Relaxed structures from a DFT study of an O vacancy near the interface of amorphous Al2O3 on amorphous InGaZnO4

They can include metastable forms and reference structures, such as a clean host or a free molecule. Learned potentials proposed many of the starting structures, and made any amorphous part.

A periodic cell (Al104Ga40In40O315Zn40), relaxed in HSE06:
539
Lattice="11 11 0 -11 11 0 0 0 25.6374" pbc="T T T"
O 0.284 21.065 0.122
Ga -2.655 3.705 0.213
O 7.577 9.48 0.232
O -3.471 9.516 0.303
O 0.247 9.916 0.258
Ga -2.755 14.703 0.334
In 2.626 3.933 0.514
In 2.548 14.954 0.527
O -5.33 7.198 0.647
O 5.682 7.184 0.612
Zn 6.872 11.232 0.662
Zn -7.313 11.503 0.694
Zn 3.509 11.546 0.678
Zn -4.166 11.309 0.79
O -1.991 5.269 1.042
In 3.575 7.519 1.031
In -0.027 6.07 1.142
In -7.458 7.555 1.109
O 1.383 7.673 1.076
In -1.621 9.075 1.087
O -5.145 14.213 1.142
Ga -5.316 16.273 1.065
O -2.01 16.279 1.063
Ga 5.66 16.316 1.081
O 1.328 18.789 1.111
In -1.574 20.121 1.054
O 3.831 5.413 1.234
O 5.793 14.221 1.182
In -0.056 17.146 1.156
O 3.802 16.423 1.302
Zn -0.033 2.699 1.468
O -1.929 2.617 1.565
O -7.707 9.771 1.587
O 3.323 9.81 1.582
O -7.805 13.219 1.708
O 3.044 13.2 1.652
O -1.991 13.648 1.672
Zn -0.094 13.898 1.674
Zn 1.451 9.602 1.83
Zn -9.59 9.816 1.766
O 0.353 11.967 1.763
O 0.921 4.314 2.133
O -5.565 11.451 2.201
O 0.905 15.466 2.185
O 0.712 1.029 2.275
O 5.814 11.278 2.331
O -1.367 7.491 2.512
O 8.886 10.602 2.479
O -1.33 18.518 2.49
O -2.211 10.533 2.578
Ga 5.8 13.104 2.574
Ga -5.72 13.276 2.658
O -4.616 16.561 2.836
O -4.619 5.582 2.861
Zn -2.573 5.753 2.865
Zn -2.573 16.734 2.916
O 4.269 7.686 3.034
O -6.655 7.745 3.105
Ga -0.629 11.278 3.137
Ga -8.766 12.699 3.191
Ga 10.382 11.241 3.293
In -6.694 9.946 3.434
Ga 2.843 12.987 3.449
Zn -2.146 2.854 3.47
O 0.396 9.671 3.482
In 4.261 9.831 3.473
O 0.428 20.665 3.507
O 1.064 6.618 3.59
Zn -2.357 13.762 3.555
O 1.126 17.695 3.684
O 7.169 13.039 3.803
Ga 1.388 4.782 3.897
Ga -0.243 7.886 3.929
O -4.05 12.889 3.858
O 4.595 13.653 3.89
Zn -5.996 15.377 3.882
Ga -0.22 18.919 3.916
Zn 5.02 15.687 4.004
Ga 1.364 15.85 3.969
In 7.36 10.89 4.115
O 2.901 11.311 4.147
O -1.74 4.55 4.225
Zn 2.879 7.043 4.219
In 5.987 7.234 4.232
O -8.099 11.331 4.2
O -1.748 15.441 4.25
In -4.936 7.397 4.325
In -3.466 10.896 4.348
Zn 2.943 18.098 4.292
O 1.674 2.943 4.383
O 6.05 9.318 4.352
O -4.927 9.478 4.389
O 1.625 13.975 4.359
O 3.255 5.118 4.468
O -0.943 1.484 4.593
O -0.973 12.399 4.554
O 3.219 16.15 4.576
O -3.098 17.875 4.949
Zn 1.592 10.107 5.026
O -3.099 6.944 5.105
O 2.96 8.759 5.099
Zn -9.372 10.071 5.067
O -7.98 8.789 5.186
O 8.782 10.078 5.45
Ga -5.059 13.357 5.505
Ga 5.695 13.385 5.502
O -4.772 15.195 5.505
O 6.176 15.182 5.538
Zn 0.08 13.897 5.639
Zn 0.154 2.942 5.701
O -0.29 8.02 5.715
O -2.15 10.016 5.701
O -0.377 19.067 5.707
O 0.912 4.852 5.829
In -2.755 5.014 5.941
O 6.55 11.842 5.914
O 0.833 15.885 5.876
In -2.744 16.013 5.945
O -5.926 6.824 6.122
O 5.083 6.803 6.105
In 2.87 3.907 6.217
O -4.047 11.988 6.206
O -6.719 13.238 6.412
In 2.77 15.003 6.372
In 9.787 11.515 6.53
In -2.367 19.214 6.473
O 4.136 13.293 6.586
Zn 0.356 6.46 6.7
In -2.223 8.174 6.714
O -10.195 10.686 6.722
O 0.88 10.696 6.747
In -1.198 11.489 6.736
Zn 0.284 17.531 6.723
In 3.886 8.244 6.904
In -7.072 8.288 6.973
Zn -8.125 11.904 7.005
O -1.193 2.583 7.115
Zn 2.739 11.898 7.083
O -1.235 13.563 7.119
O 1.587 2.466 7.16
O 1.491 13.507 7.175
O 4.167 10.345 7.27
O -6.736 10.386 7.315
Zn -5.362 16.344 7.347
Zn -5.36 5.369 7.38
O -1.528 6.199 7.365
O -1.622 17.323 7.352
O 1.81 7.624 7.596
O 1.722 18.683 7.644
In 6.368 10.804 7.652
O -3.553 4.42 7.783
O 7.079 8.805 7.756
In -4.501 10.809 7.824
O -3.55 15.416 7.783
O 3.998 4.407 7.896
O -3.913 8.785 7.874
Ga 0.867 9.223 7.885
O 3.986 15.471 7.994
Ga 0.838 20.307 7.955
O 8.431 11.411 8.143
O -0.825 8.845 8.486
O -2.469 11.388 8.464
In 8.101 13.549 8.51
In -2.908 13.552 8.534
Ga -6.576 13.7 8.519
Ga 4.416 13.695 8.547
O -4.916 12.893 8.687
O 6.092 12.877 8.653
O -0.842 20.089 8.708
In 0.294 2.995 8.781
In 0.263 14.027 8.804
Zn -2.39 5.47 9.012
O 4.228 8.296 9.012
Zn -2.46 16.543 8.989
O -6.78 8.326 9.061
O 3.358 12.126 9.089
O -7.642 12.177 9.081
Ga -7.077 10.234 9.195
Ga 3.902 10.181 9.16
O -5.094 6.09 9.276
O 5.922 6.081 9.261
O 1.99 9.723 9.337
O -8.981 9.781 9.357
O 0 12.096 9.547
O -0.018 1.095 9.575
O -1.545 3.756 9.646
Zn 2.275 7.57 9.571
In 6.314 8.119 9.582
O -1.533 14.852 9.635
Zn 2.262 18.596 9.595
In -4.683 8.104 9.68
O 5.72 10.35 9.764
O -5.312 10.411 9.89
O 1.683 3.914 9.992
In 9.388 10.903 9.97
O 1.658 14.912 10.035
Ga -1.009 7.915 10.091
Zn -9.302 11.527 10.133
Zn 1.706 11.493 10.094
O -2.65 7.019 10.223
O -2.685 18.087 10.222
Ga -1.009 18.919 10.183
Ga 4.73 5.292 10.394
O 0.502 6.951 10.425
O -6.471 14.439 10.353
O 4.5 14.421 10.368
Ga 4.693 16.278 10.363
O 0.488 17.938 10.434
In -1.588 11.208 10.469
Zn 6.148 12.202 10.543
Zn -4.945 12.362 10.59
O 8.098 12.459 10.596
O -3.011 12.726 10.697
O 3.24 6.426 10.773
O 3.211 17.413 10.783
Ga 2.874 3.039 11.165
Ga 2.858 14.026 11.192
O -1.247 9.349 11.295
O -1.255 20.384 11.347
In 1.228 5.353 11.594
In 1.212 16.343 11.632
In -1.799 2.83 11.693
O -8.816 12.443 11.719
O 2.19 12.404 11.693
In -1.823 14.079 11.694
O -7.605 9.35 11.874
O 3.394 9.359 11.862
O -5.559 5.915 12.026
O 5.448 5.937 12.045
Zn -3.445 6.238 11.961
Ga -6.779 7.507 11.997
Ga 4.239 7.524 11.996
O -5.096 8.456 11.961
O 5.906 8.483 11.998
Zn -3.488 17.37 11.987
O -0.052 3.72 12.182
O 5.284 12.206 12.241
Zn -5.964 10.322 12.348
O -5.774 12.225 12.287
O -0.032 14.702 12.305
O -2.862 4.493 12.415
Zn 5.003 10.326 12.428
O 2.86 4.272 12.496
O 2.832 15.237 12.547
O -2.895 15.641 12.463
O -0.898 12.028 12.566
O -0.837 1.153 12.842
Ga 0.917 12.249 12.989
Ga 0.99 1.315 13.103
Ga -1.196 8.874 13.089
Ga -1.199 19.954 13.139
O -2.701 7.726 13.214
Ga 2.279 9.099 13.328
O -2.695 18.781 13.258
O 0.548 8.237 13.432
Ga -8.698 9.132 13.359
Zn 4.363 15.884 13.434
Zn 4.355 4.9 13.458
O 3.271 7.353 13.528
O 3.268 18.352 13.535
O 0.556 19.307 13.463
O 0.637 5.574 13.69
Ga -5.04 13.035 13.715
Ga 5.953 13.03 13.702
O 0.596 16.634 13.662
Ga -4.31 8.419 13.767
Ga 6.69 8.458 13.802
O -3.185 13.212 13.795
O 7.799 13.186 13.838
Al 0.002 3.984 13.926
O 1.486 10.734 13.885
O -9.435 10.787 13.944
O -5.122 14.836 14.037
O 5.882 14.834 14.03
Al -3.23 4.048 14.08
O -4.73 10.175 14.069
O 6.255 10.206 14.102
Al 0.068 15.017 14.101
Al -3.256 15.093 14.096
O 0.89 13.449 14.334
O 1.026 2.631 14.367
O -1.498 9.941 14.548
O 9.494 9.95 14.629
Al 0.659 6.958 14.676
In -1.688 12.063 14.746
Al 0.658 17.999 14.675
In 9.317 12.067 14.82
O -1.514 3.867 14.863
O -1.57 14.861 14.861
O -3.527 5.565 15.053
O -7.896 9.227 15.139
O 3.083 9.238 15.109
O -3.545 16.603 15.077
O -5.258 7.591 15.223
Al -7.352 7.499 15.34
Al 3.646 7.522 15.34
O 5.739 7.63 15.252
O 4.139 5.711 15.365
O -5.659 12.45 15.395
O 5.32 12.453 15.384
O 4.129 16.684 15.36
O -0.803 7.232 15.601
Al 1.904 10.437 15.629
O -0.787 18.252 15.638
Al -9.043 10.453 15.683
Al -4.803 10.919 15.67
Al 6.196 10.947 15.699
Al -5.168 5.667 15.827
O 1.983 6.771 15.774
O 3.061 14.383 15.818
O 1.981 17.77 15.772
O 3.079 3.416 15.87
Al -5.171 16.722 15.867
Al -1.182 8.974 16.02
O 0.678 15.257 16.046
Al 1.394 2.544 16.131
Al 2.494 5.065 16.141
Al -2.357 6.476 16.07
Al 1.384 13.508 16.072
Al 2.458 16.037 16.085
Al -2.351 17.505 16.068
Al -1.166 19.987 16.09
O -3.155 11.307 16.201
O 7.834 11.311 16.26
O -8.758 12.021 16.333
O 2.21 11.984 16.306
O -0.467 1.887 16.436
O 0.71 4.271 16.422
O -2.813 8.244 16.35
O 8.191 8.254 16.384
O 0.44 9.666 16.375
Al -6.387 13.773 16.418
Al 4.588 13.756 16.413
O 0.469 20.688 16.397
O -0.506 12.876 16.452
Al -1.156 3.578 16.704
Al -1.207 14.573 16.668
O -5.471 9.742 16.786
O 5.535 9.773 16.82
O -5.25 15.12 16.794
O 5.742 15.09 16.794
Al -4.493 8.205 16.921
Al 6.513 8.237 16.956
O -2.07 5.138 17.219
O -2.933 13.818 17.244
O -2.075 16.156 17.213
O -7.041 7.661 17.299
O 3.969 7.693 17.3
O 8.08 13.811 17.25
O -4.338 6.38 17.361
O -4.356 17.413 17.397
Al -3.716 4.321 17.636
Al -3.718 15.335 17.637
O -8.274 10.181 17.71
O 2.71 10.164 17.709
Al -6.815 9.31 17.837
Al -3.089 12.152 17.752
Al 7.911 12.165 17.8
O 2.6 5.241 17.902
Al 4.184 9.338 17.852
O -6.691 12.947 17.927
O 4.264 12.912 17.915
O 2.511 16.202 17.858
O 1.532 2.539 18.144
Al 0.969 9.58 18.089
Al 2.607 12.038 18.142
O 1.521 13.579 18.051
Al 0.981 20.599 18.101
Al -8.344 12.069 18.161
Al 2.751 6.908 18.349
Al 2.719 17.873 18.326
Al 1.123 4.339 18.497
O -0.684 14.523 18.492
O -0.71 3.482 18.562
O 1.368 7.945 18.56
O -0.807 9.093 18.582
O -4.506 11.531 18.612
Al -0.124 12.798 18.646
Al 1.145 15.303 18.646
O 1.38 18.969 18.585
O -0.817 20.093 18.561
O -4.276 8.488 18.698
O 6.751 8.52 18.734
O 6.486 11.56 18.669
Al -0.092 1.797 18.758
O 0.852 11.213 18.831
O -1.68 11.82 18.753
O 9.336 11.825 18.787
O 0.089 5.751 18.876
O -10.141 11.185 18.915
O 0.118 16.755 18.885
Al -3.8 6.783 19.145
Al -1.544 16.061 19.219
Al -3.789 17.803 19.16
O -3.549 4.749 19.346
Al -1.549 5.04 19.252
Al -0.315 7.435 19.278
O -3.53 15.76 19.341
O -2.051 17.846 19.346
Al -0.299 18.44 19.283
O -2.07 6.83 19.356
Al -5.852 12.526 19.45
Al 5.076 12.506 19.457
O -6.46 9.348 19.625
O 4.556 9.378 19.632
Al -1.516 10.309 19.651
Al 9.492 10.302 19.656
Al -4.616 9.965 19.764
Al 6.383 9.995 19.798
O -7.631 11.897 19.878
O 3.339 11.863 19.89
O 3.439 17.742 19.941
O 3.474 6.787 19.96
O 1.856 4.289 20.294
O -5.068 6.407 20.339
O 1.861 15.245 20.348
O 5.96 6.411 20.363
O 0.441 12.931 20.441
O -4.996 13.817 20.434
O 5.903 13.856 20.401
O -3.008 10.142 20.475
O 8.007 10.177 20.522
O 0.466 1.878 20.577
Al -6.169 7.77 20.741
Al 4.846 7.781 20.743
Al 0.948 11.214 20.72
O 2.017 9.761 20.833
Al -10.017 11.187 20.794
O -5.4 11.367 20.842
Al -4.844 15.639 20.786
Al 6.119 15.662 20.788
Al -7.192 10.501 20.92
O 5.593 11.391 20.908
O -1.228 15.72 20.95
O -1.242 4.684 20.981
Al 2.938 5.496 21.025
O 0.103 7.476 20.997
O -8.9 9.813 20.969
Al 3.711 10.428 20.963
O 0.13 18.477 21.005
O -0.586 10.406 21.098
Al 2.936 16.477 21.055
O -0.533 21.354 21.092
Al 1.341 3.069 21.445
O -4.819 8.8 21.448
O 6.176 8.818 21.453
Al 1.28 14.006 21.487
O 4.362 4.578 21.605
O 4.357 15.59 21.648
Al 6.506 12.768 21.729
Al 0.057 5.789 21.828
Al 1.635 8.185 21.768
Al -4.387 12.678 21.8
Al 0.056 16.775 21.825
Al 1.691 19.139 21.796
O -7.392 8.188 22.023
O 3.615 8.341 21.985
O 1.845 6.319 22.143
Al -3.404 9.617 22.107
Al 7.569 9.595 22.125
O 8.165 13.33 22.202
O -2.726 13.352 22.236
O 1.818 17.258 22.167
O -3.849 4.864 22.306
O -3.812 15.87 22.296
Al -2.181 4.175 22.407
O -8.279 13.415 22.424
Al -2.131 15.195 22.4
O 0.993 11.487 22.523
O 2.674 13.474 22.507
O 0.517 4.018 22.638
O -7.054 10.907 22.713
O 0.425 14.973 22.653
O 3.849 10.956 22.754
O -10.032 11.401 22.826
Al -0.502 21.052 22.818
Al -0.408 10.263 22.881
Al -6.852 14.373 22.883
Al 4.111 14.396 22.935
O -1.988 19.95 22.908
O -1.958 9.091 22.994
O -3.983 11.114 22.964
O -1.204 5.999 23.072
O 7.052 11.101 23.079
O -5.376 13.431 23.091
O 5.562 13.384 23.116
O -1.206 16.917 23.112
O 0.744 8.877 23.273
Al -8.397 11.847 23.28
Al 2.449 11.874 23.312
O 0.728 19.779 23.268
O 5.021 6.492 23.521
O -5.974 6.424 23.62
Al 4.141 7.958 23.609
Al -4.419 5.764 23.741
Al -6.844 7.892 23.655
Al -5.588 10.806 23.714
Al 5.331 10.87 23.727
Al 8.381 12.385 23.707
Al -4.45 16.766 23.699
Al -1.726 7.483 23.773
Al -1.749 18.409 23.792
Al -2.296 12.735 23.863
O 9.792 11.352 23.964
O -1.728 3.625 24.137
O -3.421 7.174 24.229
O -5.62 9.114 24.24
O 5.378 9.159 24.226
O -1.004 11.542 24.183
O -1.7 14.539 24.198
O -3.44 18.152 24.21
Al 0.051 3.845 24.289
Al 0.072 14.938 24.349
O -6.961 14.458 24.646
O 2.823 8.089 24.738
O 4.032 14.488 24.696
Al 0.487 0.639 24.773
O 2.826 19.062 24.769
Al 1.019 8.411 25.008
O -8.699 11.62 24.952
O 2.108 11.553 24.965
Al -5.278 13.656 24.997
Al 5.683 13.673 25.04
Al 1.041 19.408 25.015
O -4.328 4.591 25.11
O -5.764 11.821 25.142
O 7.462 12.936 25.139
O -4.331 15.614 25.068
O 0.382 2.357 25.197
O 0.982 4.967 25.242
O -0.747 7.675 25.241
Al -4.44 8.24 25.233
Al 6.551 8.232 25.197
O 5.16 11.824 25.219
O -3.489 12.97 25.168
O 0.983 16.15 25.224
O -0.764 18.727 25.233
O 0.537 13.588 25.381
Al 0.411 11.756 25.53
